Relaxed structures: R-3m KPrO2(10-14) on Pnma CaTiO3(010)

2 cells of KPrO2(10-14) on 2 of CaTiO3(010), with [1-210] along [101]; the film is strained by +5.0% and +1.7% in the plane and −2.1% along its normal. The learned potential PET-MAD placed the film on the substrate, for up to three pairs of terminations. DFT then relaxed up to 6 Å on each side of the interface, with the rest of the substrate held and the rest of the film rigid, and the same atoms of each slab alone.

The interface (20 Ca, 14 K, 88 O, 14 Pr and 20 Ti atoms), relaxed in r2SCAN+rVV10:
156
Lattice="5.3625 5.4441 0 -5.3625 5.4441 0 0 0 48" pbc="T T F"
O -2.336 2.587 6.71
O -0.342 5.307 6.71
O 5.021 5.307 6.71
O -2.336 8.031 6.71
Ca -0.086 2.984 6.92
Ca -2.589 5.703 6.919
Ca 2.774 5.703 6.919
Ca -0.086 8.428 6.92
O 1.096 1.595 8.326
O -3.775 4.319 8.326
O 1.587 4.319 8.326
O 1.096 7.04 8.326
Ti 0.003 0.055 8.562
Ti -2.681 2.776 8.561
Ti 2.682 2.776 8.561
Ti 0.003 5.499 8.562
O -1.092 3.814 8.873
O -1.587 6.536 8.874
O 3.775 6.536 8.874
O -1.092 9.259 8.873
Ca -0.026 2.506 10.546
O 2.286 2.821 10.521
Ca -2.654 5.226 10.547
Ca 2.708 5.226 10.547
O -4.966 5.543 10.521
O 0.396 5.543 10.521
Ca -0.026 7.95 10.546
O 2.286 8.265 10.521
O -1.122 3.865 12.104
O -1.559 6.587 12.104
O 3.803 6.587 12.104
O -1.122 9.309 12.104
Ti 0 0 12.408
Ti -2.681 2.722 12.408
Ti 2.681 2.722 12.408
Ti 0 5.444 12.408
O 1.122 1.579 12.712
O -3.803 4.302 12.712
O 1.559 4.302 12.712
O 1.122 7.024 12.712
O -2.273 2.623 14.313
Ca 0.044 2.947 14.313
O -0.408 5.345 14.313
O 4.954 5.345 14.313
Ca -2.725 5.669 14.313
Ca 2.637 5.669 14.313
O -2.273 8.067 14.313
Ca 0.044 8.391 14.313
O 1.122 1.579 15.914
O -3.803 4.302 15.914
O 1.559 4.302 15.914
O 1.122 7.024 15.914
Ti 0 0 16.218
Ti -2.681 2.722 16.218
Ti 2.681 2.722 16.218
Ti 0 5.444 16.218
O -1.122 3.865 16.522
O -1.559 6.587 16.522
O 3.803 6.587 16.522
O -1.122 9.309 16.522
Ca -0.044 2.497 18.123
O 2.273 2.821 18.123
Ca -2.637 5.219 18.123
Ca 2.725 5.219 18.123
O -4.954 5.543 18.123
O 0.408 5.543 18.123
Ca -0.044 7.941 18.123
O 2.273 8.265 18.123
O -1.117 3.859 19.731
O 3.793 6.577 19.725
O -1.108 9.299 19.745
O -1.574 6.581 19.754
Ti 2.67 2.716 20.02
Ti -5.351 5.436 20.021
Ti 0.012 5.428 20.029
Ti 2.676 8.149 20.026
O 1.102 1.596 20.319
O -3.799 4.317 20.325
O 1.582 4.324 20.291
O 1.109 7.042 20.318
O -2.307 2.616 21.916
Ca 0.031 2.913 21.948
O -0.32 5.325 21.911
O 4.982 5.378 21.937
Ca -2.675 5.639 21.922
Ca 2.635 5.648 21.934
O -2.369 8.12 21.929
Ca 0.02 8.386 21.925
O -3.841 4.277 23.59
O 1.138 7.014 23.627
O 1.192 1.501 23.687
O 1.507 4.245 23.657
Ti 2.686 2.757 23.845
Ti 5.306 5.497 23.841
Ti -2.63 2.733 23.856
Ti 0.015 5.446 23.866
O -1.535 6.621 23.884
O -1.202 3.954 24.002
O 3.843 6.628 24.025
O -1.131 9.306 23.988
Pr -2.665 5.387 25.636
Pr 0.02 8.106 25.674
O -0.059 5.642 25.789
O 2.408 8.346 25.777
K 0 2.678 25.86
O -5.107 5.262 25.863
K 2.644 5.394 25.877
O -2.606 7.971 25.878
O -2.799 5.569 28.069
O -0.157 8.295 28.078
Pr -2.589 8.021 28.305
K 2.76 8.022 28.337
Pr 0.11 10.746 28.307
K 0.073 5.309 28.352
O 0.328 2.306 28.51
O 3.032 5.042 28.508
O 2.648 2.729 30.716
O 5.329 5.451 30.716
Pr 0.182 2.474 30.884
K -2.505 5.192 30.883
Pr 2.863 5.196 30.884
K 0.176 7.915 30.883
O 0.394 4.942 31.048
O 3.075 7.664 31.048
O 0.039 2.655 33.274
O 2.72 5.377 33.274
Pr 0.255 5.123 33.442
K -2.433 7.841 33.442
Pr 2.936 7.845 33.442
K 0.249 10.563 33.442
O -2.215 4.868 33.607
O 0.466 7.591 33.607
O 0.112 5.304 35.833
O 2.793 8.026 35.833
K 0.321 2.323 36
Pr -2.354 5.049 36
K 3.002 5.045 36
Pr 0.327 7.771 36
O -2.143 7.517 36.165
O 0.539 10.239 36.165
O -2.532 5.226 38.42
O 0.149 7.948 38.42
K 0.348 4.996 38.563
Pr -2.297 7.686 38.623
K 3.029 7.718 38.563
Pr 0.384 10.408 38.623
O 0.573 2.027 38.803
O 3.254 4.749 38.803
O -2.482 7.881 40.946
O 0.2 10.604 40.946
Pr 0.351 2.248 41.105
Pr 3.033 4.97 41.105
O 0.685 4.612 41.172
O 3.366 7.334 41.172
K -2.241 4.917 41.254
K 0.44 7.639 41.254

The strained slab of R-3m KPrO2(10-14) alone (14 K, 28 O and 14 Pr atoms), relaxed in r2SCAN+rVV10:
56
Lattice="5.3625 5.4441 0 -5.3625 5.4441 0 0 0 28.8" pbc="T T F"
K -0.038 2.694 6.613
K 2.645 5.417 6.613
O -2.958 3.022 6.721
O -0.277 5.744 6.721
Pr -2.639 5.387 6.821
Pr 0.042 8.11 6.821
O -2.471 7.917 6.906
O 0.21 10.638 6.906
O -2.838 5.592 9.09
O -0.157 8.313 9.09
Pr -2.657 8.101 9.244
Pr 0.025 10.823 9.244
K 0.07 5.336 9.303
K 2.75 8.055 9.303
O 0.276 2.379 9.428
O 2.957 5.101 9.428
O 2.588 2.793 11.679
O 5.269 5.515 11.679
Pr 0.122 2.539 11.847
K -2.566 5.257 11.847
Pr 2.803 5.261 11.847
K 0.116 7.979 11.847
O 0.333 5.006 12.012
O 3.015 7.729 12.012
O -0.021 2.72 14.238
O 2.66 5.442 14.238
Pr 0.194 5.187 14.405
K -2.493 7.905 14.405
Pr 2.876 7.909 14.405
K 0.188 10.627 14.405
O -2.275 4.933 14.57
O 0.406 7.655 14.57
O 0.052 5.368 16.796
O 2.733 8.09 16.796
K 0.261 2.387 16.963
Pr -2.414 5.113 16.963
K 2.942 5.109 16.963
Pr 0.267 7.835 16.963
O -2.203 7.581 17.128
O 0.479 10.303 17.128
O -2.593 5.29 19.383
O 0.089 8.012 19.383
K 0.288 5.06 19.526
K 2.969 7.782 19.526
Pr -2.358 7.751 19.586
Pr 0.323 10.473 19.586
O 0.513 2.091 19.767
O 3.194 4.813 19.767
O -2.542 7.946 21.909
O 0.14 10.668 21.909
Pr 0.291 2.312 22.069
O 0.625 4.676 22.136
Pr 2.973 5.034 22.069
O 3.306 7.398 22.136
K -2.301 4.981 22.217
K 0.38 7.703 22.217

The interface (20 Ca, 14 K, 88 O, 14 Pr and 20 Ti atoms), relaxed in r2SCAN+rVV10:
156
Lattice="5.3625 5.4441 0 -5.3625 5.4441 0 0 0 50.4" pbc="T T F"
O -1.165 3.883 7.593
O -1.513 6.605 7.596
O 3.849 6.605 7.596
O -1.165 9.327 7.593
Ti -2.58 2.813 7.952
Ti -0.1 5.534 7.952
Ti 5.262 5.534 7.952
Ti -2.58 8.257 7.952
O 1.205 1.425 8.117
O -3.884 4.148 8.119
O 1.479 4.148 8.119
O 1.205 6.869 8.117
Ca 0.092 2.899 9.621
Ca -2.771 5.622 9.621
Ca 2.592 5.622 9.621
Ca 0.092 8.343 9.621
O -2.247 2.633 9.758
O -0.431 5.353 9.757
O 4.931 5.353 9.757
O -2.247 8.077 9.758
O 1.131 1.59 11.333
O -3.81 4.312 11.334
O 1.552 4.312 11.334
O 1.131 7.034 11.333
Ti 0.013 5.375 11.674
Ti -2.694 8.098 11.673
Ti 2.668 8.098 11.673
Ti 0.013 10.819 11.674
O -1.13 3.894 11.977
O -1.549 6.616 11.976
O 3.813 6.616 11.976
O -1.13 9.338 11.977
Ca -0.044 2.497 13.543
O 2.273 2.821 13.543
Ca -2.637 5.219 13.543
Ca 2.725 5.219 13.543
O -4.954 5.543 13.543
O 0.408 5.543 13.543
Ca -0.044 7.941 13.543
O 2.273 8.265 13.543
O -1.122 3.865 15.144
O -1.559 6.587 15.144
O 3.803 6.587 15.144
O -1.122 9.309 15.144
Ti 0 0 15.448
Ti -2.681 2.722 15.448
Ti 2.681 2.722 15.448
Ti 0 5.444 15.448
O 1.122 1.579 15.752
O -3.803 4.302 15.752
O 1.559 4.302 15.752
O 1.122 7.024 15.752
O -2.273 2.623 17.353
Ca 0.044 2.947 17.353
O -0.408 5.345 17.353
O 4.954 5.345 17.353
Ca -2.725 5.669 17.353
Ca 2.637 5.669 17.353
O -2.273 8.067 17.353
Ca 0.044 8.391 17.353
O 1.122 1.579 18.954
O -3.803 4.302 18.954
O 1.559 4.302 18.954
O 1.122 7.024 18.954
Ti 0 0 19.258
Ti -2.681 2.722 19.258
Ti 2.681 2.722 19.258
Ti 0 5.444 19.258
O -1.122 3.865 19.562
O -1.559 6.587 19.562
O 3.803 6.587 19.562
O -1.122 9.309 19.562
Ca -0.066 2.475 21.143
Ca 2.719 5.238 21.137
O -4.956 5.52 21.143
Ca -0.014 7.968 21.143
O 2.291 8.252 21.147
O 2.261 2.828 21.159
Ca -2.643 5.203 21.15
O 0.394 5.561 21.168
O -1.097 3.847 22.784
O -1.586 6.569 22.829
O 3.797 6.555 22.765
O -1.129 9.275 22.798
Ti 2.655 2.741 23.047
Ti 0.002 0.031 23.094
Ti -2.669 2.758 23.12
Ti 0.017 5.467 23.073
O 1.086 1.604 23.319
O -3.767 4.315 23.329
O 1.567 4.325 23.349
O 1.1 7.03 23.367
Ca 2.77 5.678 24.826
Ca -0.086 8.392 24.822
O -2.296 2.599 24.946
Ca -0.024 2.953 24.871
O 5.062 5.32 24.943
Ca -2.653 5.675 24.867
O -0.367 5.313 25.006
O -2.442 8.062 24.999
O 2.418 5.329 27.12
O -0.168 8.028 27.155
Pr 2.767 2.933 27.322
Pr 0.042 5.633 27.299
K -0.047 0.193 27.396
K -2.742 2.88 27.382
O 0.281 3.072 27.351
O -2.507 5.834 27.368
O 2.538 2.68 29.707
O -0.172 5.391 29.684
Pr 0.075 2.943 29.821
Pr -2.617 5.667 29.819
K 2.741 5.688 29.865
K 0.077 8.391 29.872
O 0.294 0.479 30.015
O -2.374 3.189 30.01
O -0.064 2.789 32.236
O -2.745 5.512 32.236
Pr 0.151 0.322 32.404
Pr -2.53 3.044 32.404
K 2.827 3.048 32.404
K 0.145 5.77 32.404
O 3.044 6.02 32.569
O 0.363 8.742 32.569
O 0.008 0.141 34.795
O -2.673 2.863 34.795
K 0.218 3.122 34.962
K -2.463 5.844 34.962
Pr 2.905 5.84 34.962
Pr 0.224 8.562 34.962
O 3.117 3.372 35.127
O 0.436 6.094 35.127
O 2.762 5.659 37.353
O 0.081 8.381 37.353
K 0.29 0.473 37.52
K -2.391 3.195 37.52
Pr 2.978 3.192 37.521
Pr 0.297 5.913 37.521
O 0.508 3.446 37.686
O -2.173 6.168 37.686
O 2.799 3.015 39.941
O 0.118 5.737 39.941
Pr 0.353 3.276 40.143
Pr -2.328 5.998 40.143
K 2.999 5.967 40.083
K 0.317 8.689 40.083
O 0.542 0.77 40.324
O -2.139 3.492 40.324
O 0.169 3.081 42.466
O -2.512 5.803 42.466
Pr 0.321 0.549 42.626
Pr -2.36 3.271 42.626
O 3.335 6.351 42.693
O 0.654 9.073 42.693
K 3.091 3.324 42.774
K 0.409 6.046 42.774
